Relaxed structures: amorphous Al65La25Sr10 oxide

A learned potential made each cell by melting and quenching, and DFT then relaxed it at 0 K.

A cell of the glass, with its volume free (Al26La10O58Sr4), relaxed in r2SCAN+rVV10:
98
Lattice="10.879 0 0 0 10.879 0 0 0 10.879" pbc="T T T"
O 0.406 0.115 0.449
O 7.188 6.943 0.452
La 2.76 8.274 0.478
O 0.361 7.698 0.834
Al 9.813 0.998 0.902
O 5.447 3.368 0.935
O 2.077 3.038 0.99
Al 2.982 4.546 1.233
Al 7.383 10.405 1.349
O 1.497 5.465 1.354
Al 0.377 3.893 1.537
O 3.466 10.285 1.479
O 9.768 5.005 1.678
O 4.595 7.358 1.744
O 10.566 2.247 1.833
O 9.046 10.613 1.806
O 6.326 0.729 2.044
Al 6.402 7.228 2.024
La 1.899 0.92 2.137
O 7.135 8.88 2.199
Al 5.531 4.153 2.481
O 6.822 5.352 2.461
O 3.952 4.978 2.651
Al 8.479 4.872 2.89
O 8.405 3.08 2.973
Al 7.147 1.813 3.166
Sr 4.987 9.742 3.33
Sr 0.475 6.375 3.432
Al 4.117 6.728 3.383
O 0.62 3.713 3.464
Al 10.114 2.465 3.618
O 5.826 2.904 3.698
O 5.85 7.385 3.808
O 2.84 7.954 3.768
O 0.14 0.882 3.942
O 3.068 2.319 3.873
O 9.051 6.008 4.063
Sr 9.076 9.496 4.131
O 7.95 0.78 4.305
Al 4.59 2.152 4.732
Al 1.846 3.294 4.713
O 0.175 8.359 4.73
O 5.117 0.514 5.134
O 4.288 6.003 5.076
Al 1.824 8.638 5.092
O 9.548 2.884 5.308
Al 5.845 6.752 5.424
Al 0.61 0.591 5.622
O 1.822 4.803 5.583
Al 8.76 6.284 5.749
Al 8.612 1.461 5.752
O 1.912 10.266 5.805
O 1.364 2.166 6.037
O 7.101 5.675 5.973
Al 2.982 5.902 6.223
O 8.626 7.98 6.196
O 4.469 2.973 6.252
O 9.908 0.458 6.442
O 2.208 7.524 6.464
O 5.724 8.078 6.537
Al 6.023 0.355 6.661
O 7.169 1.751 6.758
O 10.092 5.817 6.773
O 7.341 10.19 7.113
Al 7.312 8.48 7.242
La 10.693 3.668 7.322
La 6.347 3.9 7.356
La 3.161 1.731 7.729
O 3.8 5.706 7.746
La 10.846 7.77 7.781
O 4.798 0.056 7.91
La 3.834 8.713 7.919
O 8.603 3.412 8.331
O 2.026 3.703 8.708
La 8.654 0.694 8.77
O 7.473 7.775 8.807
O 0.271 1.563 8.974
O 5.051 2.77 9.095
Al 2.776 5.264 9.06
O 10.236 9.73 9.12
O 2.073 9.5 9.243
O 6.296 5.188 9.531
O 1.62 6.496 9.486
Al 0.923 10.82 9.642
O 9.842 6.39 9.804
Al 6.274 6.995 9.827
O 4.7 7.814 9.796
O 2.491 1.23 9.996
Al 1.359 2.674 10.051
Al 5.16 4.053 10.251
La 8.576 4.313 10.438
O 0.164 4.023 10.548
O 7.3 10.32 10.492
Sr 4.982 0.769 10.647
O 3.683 4.966 10.556
O 8.729 1.902 10.761
Al 0.424 6.11 10.8
La 9.09 8.393 10.867

A cell of the glass, with its volume free (Al26La10O58Sr4), relaxed in r2SCAN+rVV10:
98
Lattice="11.1632 0 0 0 11.1632 0 0 0 11.1632" pbc="T T T"
Al 7.971 3.814 0.076
O 4.094 8.766 0.236
La 8.877 8.244 0.295
Al 2.329 3.872 0.407
O 3.895 3.09 0.622
O 8.482 0.338 0.789
Al 9.848 1.463 0.805
Al 5.739 9.04 0.765
O 9.374 3.124 0.875
Al 6.127 5.994 0.914
O 10.905 9.519 0.996
O 6.679 7.617 1.184
O 7.384 4.835 1.427
La 2.238 8.599 1.621
O 9.708 6.765 1.762
O 4.766 5.551 1.897
O 1.679 3.744 2.043
O 6.035 10.282 2.019
O 10.908 0.837 2.058
Al 7.655 10.963 2.244
O 1.119 6.635 2.538
Sr 5.548 3.27 2.596
Al 10.439 10.33 2.601
O 8.764 9.652 2.709
O 2.57 10.548 2.74
Al 10.771 7.419 2.997
La 1.855 1.495 3.052
La 9.197 4.806 3.119
Al 1.56 5.072 3.143
O 3.98 7.982 3.139
O 7.857 1.079 3.397
Al 4.333 6.301 3.417
O 0.211 9.031 3.406
O 4.121 1.509 3.852
La 4.495 10.06 3.934
O 2.99 5.31 4.081
O 0.351 4.642 4.347
O 10.457 11.003 4.425
O 9.973 6.933 4.462
Al 9.17 1.077 4.555
O 9.742 2.727 4.614
O 5.433 5.727 4.634
O 8.023 5.046 5.035
Al 0.462 9.714 5.11
Sr 8.621 8.879 5.242
Al 5.061 1.59 5.316
O 1.721 8.324 5.319
O 1.437 2.343 5.405
O 5.954 0.096 5.477
O 5.835 3.115 5.452
Al 11.15 3.331 5.47
Al 6.744 6.014 5.737
O 1.812 10.789 5.865
O 6.616 7.762 5.983
La 3.827 4.473 6.1
La 0.559 6.466 6.065
O 8.554 0.873 6.179
O 4.181 9.378 6.368
O 10.689 9.03 6.522
Al 2.046 1.223 6.612
Al 2.482 9.233 6.57
O 3.843 1.625 6.719
La 8.085 3.367 6.656
Al 7.078 0.226 6.802
O 4.069 6.576 6.93
Al 5.098 7.984 6.864
O 10.483 3.969 6.955
O 6.806 5.36 7.431
O 2.013 4.955 7.582
O 6.535 1.641 7.737
O 7.313 10.057 7.874
Al 4.857 1.989 8.141
O 1.46 1.355 8.194
Al 0.045 8.596 8.192
O 1.844 8.906 8.162
O 11.057 6.831 8.26
O 5.265 8.195 8.605
O 4.593 3.575 8.869
Al 6.874 8.761 8.97
La 0.293 4.651 9.061
Al 7.292 5.763 9.105
La 3.82 6.075 9.238
O 7.933 7.4 9.285
Sr 3.675 10.1 9.463
O 10.404 9.309 9.556
O 4.746 1.127 9.675
O 8.436 4.525 9.674
Sr 7.396 0.628 9.896
Al 1.114 1.323 9.865
O 5.949 5.7 10.323
O 10.556 0.911 10.393
Al 4.949 2.749 10.475
O 6.733 9.581 10.538
O 1.306 2.879 10.555
O 1.672 10.93 10.559
O 2.179 5.389 10.672
Al 0.004 10.383 10.669
O 6.606 2.704 11.046

A cell of the glass, with its volume free (Al26La10O58Sr4), relaxed in r2SCAN+rVV10:
98
Lattice="11.0596 0 0 0 11.0596 0 0 0 11.0596" pbc="T T T"
O 4.747 5.877 0.036
Al 8.069 0.163 0.526
O 7.874 6.598 0.592
O 10.999 2.531 0.76
O 6.369 3.897 0.84
O 3.007 3.798 0.854
Al 8.005 4.819 0.952
La 5.825 7.824 0.989
Al 4.659 4.435 1.087
O 4.378 10.014 1.14
Al 4.831 0.681 1.185
O 6.64 0.815 1.234
O 8.515 2.826 1.359
O 1.829 6.756 1.61
O 9.393 0.329 1.712
Al 6.682 2.474 1.953
O 10.183 8.725 1.981
Al 9.929 2.009 2.054
O 4.869 2.104 2.227
La 2.302 8.922 2.442
La 2.003 4.756 2.707
O 4.485 4.971 2.705
O 8.3 5.192 2.727
Al 10.263 10.282 2.819
O 4.355 7.684 3.001
O 6.989 8.541 2.982
O 0.872 10.806 3.111
La 8.837 7.521 3.438
O 10.186 2.047 3.734
O 7.065 2.779 3.682
Al 4.597 6.178 3.993
O 3.555 10.863 3.968
Al 7.49 4.438 4.068
Al 1.961 0.465 4.332
O 0.257 4.602 4.319
O 9.399 10.198 4.345
O 1.939 2.277 4.35
La 5.362 9.39 4.42
O 1.494 8.147 4.524
Sr 4.769 2.187 4.606
O 6.125 5.502 4.642
Al 0.312 2.893 4.682
O 3.036 5.528 4.681
La 8.587 1.13 5.363
Al 2.529 7.082 5.398
O 6.306 0.512 5.616
O 4.293 7.462 5.568
O 8.17 4.551 5.718
O 9.18 7.478 5.915
O 1.499 0.088 5.995
Sr 10.87 9.384 6.2
O 10.582 2.837 6.253
La 10.412 5.475 6.276
Al 6.542 5.102 6.369
O 5.614 3.69 6.826
O 1.642 6.465 6.798
O 5.73 9.23 6.839
Sr 3.202 4.302 6.943
O 6.64 6.704 7.126
Al 5.618 10.945 7.101
O 9.399 0.29 7.313
Al 4.919 7.682 7.329
Al 2.319 0.679 7.399
O 4.069 0.669 7.42
Al 8.224 7.398 7.431
O 1.852 2.348 7.764
Al 0.181 2.821 7.842
O 3.332 8.572 7.91
O 4.309 6.153 8.01
Al 2.038 7.44 8.202
O 0.138 4.472 8.423
O 9.2 6.279 8.391
O 0.572 8.419 8.44
O 8.259 8.773 8.493
O 6.28 0.015 8.74
Al 9.582 0.538 8.998
O 1.809 11.026 8.969
Sr 5.711 2.488 9.095
O 10.514 2.064 9.227
O 3.724 3.873 9.322
Al 6.909 9.51 9.259
Al 10.117 5.326 9.504
Al 3.915 5.608 9.6
O 5.573 8.443 9.63
Al 0.796 9.73 9.565
O 2.359 6.489 9.689
La 3.906 10.032 9.734
O 10.295 10.345 9.981
O 8.448 1.258 10.22
La 2.157 2.463 10.365
O 9.017 4.319 10.468
O 4.136 1.199 10.681
Al 9.548 2.652 10.719
O 10.908 6.341 10.69
La 9.384 8.136 10.671
O 1.592 8.869 10.906
O 7.565 9.681 10.948
Al 1.409 7.055 11.036

A cell of the glass, with its volume free (Al26La10O58Sr4), relaxed in r2SCAN+rVV10:
98
Lattice="10.9745 0 0 0 10.9745 0 0 0 10.9745" pbc="T T T"
O 3.471 6.509 0.014
O 8.801 5.033 0.142
Al 7.683 6.378 0.136
O 9.881 2.482 0.319
La 0.482 0.16 0.396
Al 8.962 9.094 0.406
Al 3.651 10.204 0.461
O 6.993 1.155 0.642
O 4.891 3.221 0.644
O 6.048 5.928 0.592
O 0.512 4.935 0.89
O 3.399 0.875 1.033
Al 2.795 7.8 0.968
Al 9.973 4.07 1.081
O 8.455 7.584 1.27
O 4.154 8.882 1.538
O 9.338 10.452 1.477
Al 7.996 0.524 1.896
La 6.153 8.081 2.209
Al 5.206 2.947 2.339
O 1.903 7.171 2.336
O 1.645 2.33 2.613
O 9.561 4.281 2.749
O 1.904 10.549 2.686
Al 2.933 1.048 2.816
La 10.497 7.009 2.79
O 6.903 10.364 2.813
O 6.707 3.552 2.941
O 4.112 4.104 3.008
O 4.763 1.377 3.091
La 2.036 4.737 3.074
O 8.558 1.516 3.189
Al 8.334 3.229 3.448
O 10.639 9.051 3.722
Al 5.691 0.132 3.899
O 6.037 6.895 4.062
Al 0.95 10.168 4.104
Al 1.034 2.004 4.256
O 0.005 0.642 4.583
O 4.8 9.746 4.6
La 8.861 10.347 4.585
O 2.63 1.319 4.698
O 8.834 7.059 4.762
Sr 3.145 7.879 4.767
O 0.633 3.579 4.873
O 0.665 6.626 4.862
La 5.459 4.685 4.958
O 3.291 5.427 5.096
O 8.422 3.537 5.17
O 6.56 0.503 5.412
Al 7.179 7.292 5.374
O 1.883 9.777 5.561
Al 10.08 3.704 5.745
O 7.201 8.979 5.794
Al 10.2 6.863 5.857
Al 2.66 0.287 6.127
Al 5.701 9.989 6.156
O 10.213 5.218 6.576
O 6.459 6.333 6.647
La 1.857 5.359 6.845
O 9.277 10.839 6.771
O 4.199 0.211 6.942
O 10.137 2.415 6.884
O 5.643 3.285 6.881
La 7.629 2.045 6.997
Al 10.622 0.811 7.295
O 1.436 0.939 7.292
O 3.145 7.205 7.427
O 10.149 7.72 7.373
O 2.825 3.377 7.747
O 5.623 9.407 7.846
Al 4.532 3.352 8.213
Sr 8.301 9.2 8.25
Al 4.992 0.167 8.519
Al 1.696 2.256 8.524
La 5.229 7.087 8.462
Sr 1.219 8.407 8.716
O 6.777 0.603 8.784
O 8.601 3.34 8.83
La 9.553 5.685 8.757
O 10.427 0.88 9.087
O 4.545 1.899 9.247
O 0.492 3.495 9.198
O 0.927 6.064 9.217
O 5.033 4.715 9.255
Al 9.99 2.517 9.523
O 7.72 6.943 9.452
O 2.053 1.424 10.006
O 4.864 10.447 10.203
Al 1.346 4.76 10.314
O 10.342 9.087 10.344
Al 6.58 10.945 10.429
Sr 7.043 3.323 10.604
O 2.85 3.95 10.687
O 7.411 9.475 10.699
Al 3.514 2.222 10.758
Al 4.428 5 10.948
O 2.235 9.242 10.919

A cell of the glass, with its volume free (Al26La10O58Sr4), relaxed in r2SCAN+rVV10:
98
Lattice="11.0194 0 0 0 11.0194 0 0 0 11.0194" pbc="T T T"
O 4.83 5.721 0.151
O 10.879 6.514 0.233
O 6.909 0.265 0.367
O 1.077 1.326 0.612
O 7.542 6.388 0.575
Al 3.721 6.998 0.638
O 9.542 10.654 0.561
O 6.7 3.649 0.947
O 0.819 4.097 0.907
Al 10.864 2.557 1
Al 6.258 5.348 1.093
Al 7.654 7.978 1.238
O 4.383 8.296 1.634
O 2.464 6.342 1.669
O 9.403 8.106 1.749
O 3.383 0.136 1.884
Al 10.206 6.484 1.858
Al 10.157 9.752 1.929
Al 1.662 0.364 1.975
O 0.862 9.819 2.039
Al 2.024 4.743 2.108
O 3.074 3.353 2.2
O 9.739 2.324 2.32
O 9.228 5.139 2.254
O 5.569 1.788 2.366
La 7.739 0.684 2.455
Al 6.16 3.38 2.65
O 5.673 5.072 2.808
O 6.966 8.363 2.765
Al 5.304 8.753 3.038
Al 4.428 0.753 3.145
Al 9.063 3.72 3.167
O 1.251 1.442 3.285
Sr 2.067 8.241 3.395
O 9.403 10.352 3.412
O 10.996 6.696 3.46
O 5.5 10.434 3.644
O 7.541 3.017 3.693
Al 2.3 2.774 3.814
O 1.558 4.508 3.802
O 3.765 1.835 4.377
O 4.445 8.022 4.375
Sr 8.881 8.057 4.382
Al 0.125 5.27 4.534
O 9.903 4.002 4.71
Sr 10.591 1.304 4.999
La 4.793 5.753 5.043
O 2.945 10.462 5.084
O 7.355 6.327 5.426
O 1.722 2.551 5.596
O 0.959 8.552 5.67
Al 2.807 1.137 5.771
La 5.044 9.567 6.085
O 5.714 3.967 6.216
O 0.332 5.794 6.189
Al 1.981 9.737 6.369
La 7.966 4.3 6.51
O 9.276 10.979 6.695
O 3.285 5.242 6.844
Al 0.288 7.423 6.846
O 7.309 9.025 6.765
O 5.259 7.304 6.898
Al 7.01 7.274 6.865
O 9.606 7.874 6.893
O 1.612 0.282 7.082
O 4.017 1.293 7.093
O 6.867 1.81 7.2
Al 5.268 2.607 7.25
Al 8.927 9.418 7.396
La 1.518 4.05 7.481
O 3.207 9.128 7.495
Al 8.462 1.23 7.592
O 9.766 2.491 7.584
O 7.434 6.294 8.213
O 0.962 7.718 8.435
Al 2.91 0.693 8.548
La 4.579 5.797 8.68
O 4.896 3.426 8.805
O 1.825 2.064 9.001
O 7.944 3.827 8.965
Al 2.345 8.629 8.996
Al 9.602 3.44 9.124
O 10.643 4.857 9.124
O 9.285 9.407 9.124
O 8.299 0.699 9.235
La 0.013 0.419 9.583
La 9.037 7.016 9.636
O 2.127 10.309 9.557
O 4.243 0.993 9.761
O 2.318 4.883 9.754
La 6.619 2.273 10.088
O 3.432 7.792 10.089
Al 8.194 10.355 10.417
O 10.047 2.481 10.482
Al 0.748 5.233 10.468
La 3.14 2.803 10.803
O 7.372 8.82 10.766
Sr 4.684 10.067 11.004

A cell of the glass, with its volume free (Al26La10O58Sr4), relaxed in r2SCAN+rVV10:
98
Lattice="10.9648 0 0 0 10.9648 0 0 0 10.9648" pbc="T T T"
O 3.251 4.895 0.081
O 8.753 4.575 0.187
Al 5.927 1.58 0.257
O 0.607 0.928 0.583
O 3.096 7.625 0.636
La 6.563 5.046 0.765
O 9.314 10.213 0.794
La 9.481 2.207 1.014
La 5.188 8.715 0.958
O 5.274 0.229 1.122
O 5.665 3.014 1.246
Al 3.068 6.053 1.375
Al 0.074 10.363 1.423
Al 3.503 0.134 1.517
O 0.215 8.52 1.599
O 2.945 1.81 1.789
O 1.36 6 1.79
O 0.679 3.247 1.891
O 6.817 7.233 1.968
Sr 8.859 8.43 2.408
O 1.751 10.569 2.361
Al 1.207 1.493 2.459
O 4.158 5.77 2.696
O 10.455 0.607 2.752
O 4.1 9.984 2.929
Al 0.614 4.711 2.958
Al 0.643 7.465 3.003
O 8.329 2.171 3.144
La 4.069 3.307 3.189
O 10.434 6.146 3.226
O 6.654 4.777 3.275
Al 6.716 6.543 3.596
O 2.361 7.78 3.582
Al 2.544 9.569 3.586
Al 9.13 0.756 3.914
Al 7.388 3.341 4.034
O 2.021 4.97 4.13
Al 3.196 6.301 4.107
O 8.218 10.217 4.065
O 1.475 1.873 4.197
O 10.441 3.977 4.201
O 8.278 6.789 4.366
O 10.933 8.512 4.366
O 6.005 2.327 4.471
O 5.756 7.708 4.533
Sr 5.846 10.35 4.641
Al 9.51 5.472 4.694
Al 0.074 2.581 5.033
O 2.234 9.999 5.248
O 9.807 1.373 5.406
O 8.162 4.178 5.422
O 3.667 3.057 5.599
O 3.98 6.02 5.634
La 8.736 8.649 5.817
Al 0.968 8.859 5.792
Al 5.223 2.405 6.009
Al 5.35 7.011 6.087
O 10.243 6.098 6.177
O 4.825 0.78 6.521
La 2.406 1.105 6.463
O 0.769 2.934 6.617
O 1.797 7.576 6.651
La 2.168 4.822 6.751
O 6.699 6.156 6.782
O 6.976 9.569 6.875
O 10.793 9.675 6.893
Al 7.37 4.57 6.951
O 6.139 3.267 7.254
O 4.823 8.046 7.386
Al 3.102 7.985 7.738
Al 9.923 6.155 7.833
Sr 10.095 1.483 7.866
O 8.64 4.863 8.23
O 3.046 9.672 8.265
La 5.413 10.414 8.35
O 3.271 3.425 8.387
O 9.423 7.76 8.355
Al 10.269 9.321 8.534
O 1.525 0.942 8.727
Al 4.992 3.213 8.715
O 2.96 6.567 8.813
Sr 6.98 7.438 8.814
O 9.136 10.546 8.984
O 10.933 5.564 9.154
O 5.536 4.691 9.423
Al 2.029 10.411 9.507
O 5.197 1.714 9.584
O 0.663 9.269 9.643
Al 9.663 4.412 9.692
O 10.485 2.902 9.803
Al 4.188 5.789 9.811
O 6.803 9.485 10.203
La 1.898 2.622 10.418
O 5.397 6.889 10.512
Al 8.196 10.555 10.463
La 1.075 7.21 10.603
O 7.626 1.242 10.795
O 3.089 10.509 10.867
